Relaxed structures: FePd2Au

One point defect at a time was put into FePd2Au: Fe vacancy; O interstitial. The perfect cell has 32 atoms. Its lattice was held, and the atoms relaxed.

A neutral Fe vacancy in FePd2Au (P4/mmm), 32-atom cell, spin-polarized, relaxed in PBEsol:
{"group": "I4/mmm", "cell": {"a": 7.827, "c": 15.162}, "sites": [["Au", "4d", 0, 0.5, 0.25], ["Au", "4e", 0, 0, 0.2467], ["Au", "8f", 0.25, 0.25, 0.25], ["Fe", "2b", 0, 0, 0.5], ["Fe", "4c", 0, 0.5, 0], ["Fe", "8h", 0.2443, 0.2443, 0.5], ["Pd", "16n", 0, 0.2458, 0.1082], ["Pd", "16n", 0, 0.2509, 0.3855]]}

A neutral O interstitial in FePd2Au (P4/mmm), 32-atom cell, spin-polarized, relaxed in PBEsol:
{"group": "I4/mmm", "cell": {"a": 7.827, "c": 15.162}, "sites": [["Au", "8i", 0, 0.2778, 0], ["Au", "8j", 0, 0.2422, 0.5], ["Fe", "16n", 0, 0.2497, 0.2509], ["O", "2a", 0, 0, 0], ["Pd", "4e", 0, 0, 0.1434], ["Pd", "4e", 0, 0, 0.3626], ["Pd", "8g", 0, 0.5, 0.1405], ["Pd", "16m", 0.2492, 0.2492, 0.137]]}
